Relaxed structures: P63/mmc GaSe(0001) on P42/mnm TiO2(110)

6 cells of GaSe(0001) on 4 of TiO2(110), with [1-100] along [1-10]; the film is strained by +4.9% and −0.3% in the plane and −1.1% along its normal. The learned potential PET-MAD placed the film on the substrate, for up to three pairs of terminations. DFT then relaxed up to 6 Å on each side of the interface, with the rest of the substrate held and the rest of the film rigid, and the same atoms of each slab alone.

The interface (36 Ga, 96 O, 36 Se and 48 Ti atoms), relaxed in r2SCAN+rVV10:
216
Lattice="0 6.4877 0 -11.8296 0 0 0 0 56" pbc="T T F"
O -11.819 6.484 7.138
O -8.862 6.484 7.138
O -5.905 6.484 7.138
O -2.947 6.484 7.138
Ti -10.333 0.003 8.2
Ti -7.375 0.003 8.2
Ti -4.418 0.003 8.2
Ti -1.461 0.003 8.2
O -10.346 2.026 8.266
O -7.389 2.026 8.266
O -4.431 2.026 8.266
O -1.474 2.026 8.266
O -10.345 4.46 8.271
O -7.387 4.46 8.271
O -4.43 4.46 8.271
O -1.473 4.46 8.271
Ti -11.826 3.245 8.593
Ti -8.869 3.245 8.593
Ti -5.911 3.245 8.593
Ti -2.954 3.245 8.593
O -8.872 0.003 9.676
O -5.915 0.003 9.676
O -2.957 0.003 9.676
O 0 0.003 9.676
O -8.872 3.242 10.39
O -5.915 3.242 10.39
O -2.957 3.242 10.39
O 0 3.242 10.39
Ti -11.818 6.487 11.528
Ti -8.861 6.487 11.528
Ti -5.903 6.487 11.528
Ti -2.946 6.487 11.528
O -10.351 1.298 11.637
O -7.394 1.298 11.637
O -4.436 1.298 11.637
O -1.479 1.298 11.637
O -10.352 5.187 11.637
O -7.394 5.187 11.637
O -4.437 5.187 11.637
O -1.48 5.187 11.637
Ti -10.351 3.243 11.749
Ti -7.394 3.243 11.749
Ti -4.437 3.243 11.749
Ti -1.479 3.243 11.749
O -8.872 3.244 12.925
O -5.915 3.244 12.925
O -2.957 3.244 12.925
O 0 3.244 12.925
O -8.872 0 13.629
O -5.915 0 13.629
O -2.957 0 13.629
O 0 0 13.629
Ti -10.351 0 14.899
Ti -7.394 0 14.899
Ti -4.436 0 14.899
Ti -1.479 0 14.899
O -10.351 1.974 14.899
O -7.394 1.974 14.899
O -4.436 1.974 14.899
O -1.479 1.974 14.899
Ti -8.872 3.244 14.899
Ti -5.915 3.244 14.899
Ti -2.957 3.244 14.899
Ti 0 3.244 14.899
O -10.351 4.514 14.899
O -7.394 4.514 14.899
O -4.436 4.514 14.899
O -1.479 4.514 14.899
O -8.872 0 16.168
O -5.915 0 16.168
O -2.957 0 16.168
O 0 0 16.168
O -8.872 3.244 16.872
O -5.915 3.244 16.872
O -2.957 3.244 16.872
O 0 3.244 16.872
Ti -8.872 0 18.142
Ti -5.915 0 18.142
Ti -2.957 0 18.142
Ti 0 0 18.142
O -10.351 1.27 18.142
O -7.394 1.27 18.142
O -4.436 1.27 18.142
O -1.479 1.27 18.142
Ti -10.351 3.244 18.142
Ti -7.394 3.244 18.142
Ti -4.436 3.244 18.142
Ti -1.479 3.244 18.142
O -10.351 5.218 18.142
O -7.394 5.218 18.142
O -4.436 5.218 18.142
O -1.479 5.218 18.142
O -8.872 3.244 19.412
O -5.915 3.244 19.412
O -2.957 3.244 19.412
O 0 3.244 19.412
O -8.872 0 20.116
O -5.915 0 20.116
O -2.957 0 20.116
O 0 0 20.116
Ti -10.351 0.073 21.303
Ti -7.393 0.072 21.302
Ti -4.436 0.07 21.303
Ti -1.479 0.07 21.303
O -10.353 1.95 21.378
O -7.391 1.95 21.379
O -4.434 1.949 21.386
O -1.481 1.949 21.386
O -10.349 4.543 21.394
O -7.395 4.543 21.394
O -4.438 4.543 21.388
O -1.477 4.543 21.388
Ti -8.872 3.301 21.484
Ti -5.915 3.302 21.485
Ti -2.957 3.302 21.485
Ti 0 3.303 21.485
O -8.872 0.015 22.662
O -5.915 0.004 22.662
O 0 0.004 22.662
O -2.958 6.481 22.662
O -8.872 3.221 23.337
O -5.914 3.239 23.338
O -0.001 3.239 23.338
O -2.958 3.256 23.34
Ti -8.873 6.483 24.468
Ti -5.915 6.482 24.469
Ti -2.958 6.48 24.469
Ti 0 6.481 24.469
O -10.349 5.264 24.749
O -7.396 5.264 24.75
O -10.354 1.213 24.795
O -7.392 1.213 24.794
O -4.434 1.212 24.759
O -1.481 1.212 24.76
Ti -10.352 3.237 24.801
Ti -7.394 3.237 24.801
Ti -4.436 3.237 24.803
Ti -1.48 3.236 24.803
O -4.439 5.262 24.786
O -1.477 5.262 24.786
O -5.916 3.24 25.869
O -2.958 3.198 25.872
O 0 3.241 25.869
O -8.873 3.284 25.867
Se -8.864 1.607 28.429
Se -4.915 1.62 28.422
Se -0.983 1.619 28.421
Se -10.835 4.91 28.398
Se -6.893 4.911 28.399
Se -2.949 4.926 28.399
Ga -8.864 3.833 29.491
Ga -4.92 3.839 29.49
Ga -0.978 3.838 29.49
Ga -10.84 0.586 29.552
Ga -6.888 0.587 29.552
Ga -2.949 0.596 29.556
Ga -8.864 3.838 31.941
Ga -4.92 3.839 31.939
Ga -0.978 3.839 31.939
Ga -10.837 0.595 31.972
Ga -6.89 0.595 31.972
Ga -2.949 0.596 31.973
Se -8.864 1.645 33.073
Se -4.92 1.645 33.073
Se -0.977 1.645 33.073
Se -10.835 4.889 33.073
Se -6.892 4.889 33.073
Se -2.949 4.889 33.073
Se -10.835 0.609 36.315
Se -6.892 0.609 36.315
Se -2.949 0.609 36.315
Se -8.864 3.853 36.315
Se -4.92 3.853 36.315
Se -0.977 3.853 36.315
Ga -8.864 1.661 37.438
Ga -4.921 1.661 37.438
Ga -0.978 1.661 37.438
Ga -10.835 4.905 37.438
Ga -6.892 4.905 37.438
Ga -2.949 4.905 37.438
Ga -8.864 1.662 39.876
Ga -4.92 1.662 39.876
Ga -0.977 1.662 39.876
Ga -10.835 4.906 39.876
Ga -6.892 4.906 39.876
Ga -2.949 4.906 39.876
Se -10.835 0.61 40.998
Se -6.892 0.61 40.998
Se -2.949 0.61 40.998
Se -8.864 3.853 40.998
Se -4.92 3.853 40.998
Se -0.977 3.853 40.998
Se -8.863 1.644 44.24
Se -4.92 1.644 44.24
Se -0.976 1.644 44.24
Se -10.834 4.888 44.24
Se -6.891 4.888 44.24
Se -2.948 4.888 44.24
Ga -10.833 0.593 45.363
Ga -6.89 0.593 45.363
Ga -2.947 0.593 45.363
Ga -8.862 3.837 45.363
Ga -4.919 3.837 45.363
Ga -0.975 3.837 45.363
Ga -10.836 0.595 47.807
Ga -6.893 0.595 47.807
Ga -2.95 0.595 47.807
Ga -8.865 3.839 47.807
Ga -4.922 3.839 47.807
Ga -0.978 3.839 47.807
Se -8.863 1.647 48.932
Se -4.92 1.647 48.932
Se -0.977 1.647 48.932
Se -10.835 4.891 48.932
Se -6.892 4.891 48.932
Se -2.948 4.891 48.932

The strained slab of P63/mmc GaSe(0001) alone (36 Ga and 36 Se atoms), relaxed in r2SCAN+rVV10:
72
Lattice="0 6.4877 0 -11.8296 0 0 0 0 33.6" pbc="T T F"
Se -8.862 1.641 6.525
Se -4.92 1.642 6.524
Se -0.977 1.641 6.525
Se -10.836 4.885 6.526
Se -6.893 4.885 6.525
Se -2.947 4.888 6.523
Ga -6.893 0.59 7.65
Ga -2.951 0.59 7.65
Ga -4.92 3.835 7.649
Ga -0.98 3.834 7.65
Ga -10.835 0.589 7.651
Ga -8.866 3.833 7.651
Ga -10.833 0.588 10.094
Ga -6.891 0.588 10.094
Ga -2.947 0.588 10.094
Ga -8.862 3.831 10.094
Ga -4.919 3.832 10.094
Ga -0.975 3.831 10.093
Se -8.862 1.639 11.218
Se -4.919 1.639 11.218
Se -0.976 1.639 11.218
Se -10.834 4.883 11.218
Se -6.891 4.883 11.218
Se -2.948 4.883 11.218
Se -10.834 0.603 14.459
Se -6.891 0.603 14.459
Se -2.947 0.603 14.459
Se -8.862 3.847 14.459
Se -4.919 3.847 14.459
Se -0.976 3.847 14.459
Ga -8.863 1.655 15.583
Ga -4.919 1.655 15.583
Ga -0.976 1.655 15.583
Ga -10.834 4.899 15.583
Ga -6.891 4.899 15.583
Ga -2.948 4.899 15.583
Ga -8.862 1.656 18.021
Ga -4.919 1.656 18.021
Ga -0.976 1.656 18.021
Ga -10.834 4.9 18.021
Ga -6.891 4.9 18.021
Ga -2.948 4.9 18.021
Se -10.834 0.604 19.143
Se -6.891 0.604 19.143
Se -2.947 0.604 19.143
Se -8.862 3.847 19.143
Se -4.919 3.847 19.143
Se -0.976 3.847 19.143
Se -8.861 1.638 22.385
Se -4.918 1.638 22.385
Se -0.975 1.638 22.385
Se -10.833 4.882 22.385
Se -6.89 4.882 22.385
Se -2.947 4.882 22.385
Ga -10.832 0.587 23.508
Ga -6.889 0.587 23.508
Ga -2.946 0.587 23.508
Ga -8.861 3.831 23.508
Ga -4.917 3.831 23.508
Ga -0.974 3.831 23.508
Ga -10.835 0.589 25.952
Ga -6.892 0.589 25.952
Ga -2.949 0.589 25.952
Ga -8.864 3.833 25.952
Ga -4.92 3.833 25.952
Ga -0.977 3.833 25.952
Se -8.862 1.641 27.077
Se -4.919 1.641 27.077
Se -0.975 1.641 27.077
Se -10.833 4.885 27.077
Se -6.89 4.885 27.077
Se -2.947 4.885 27.077
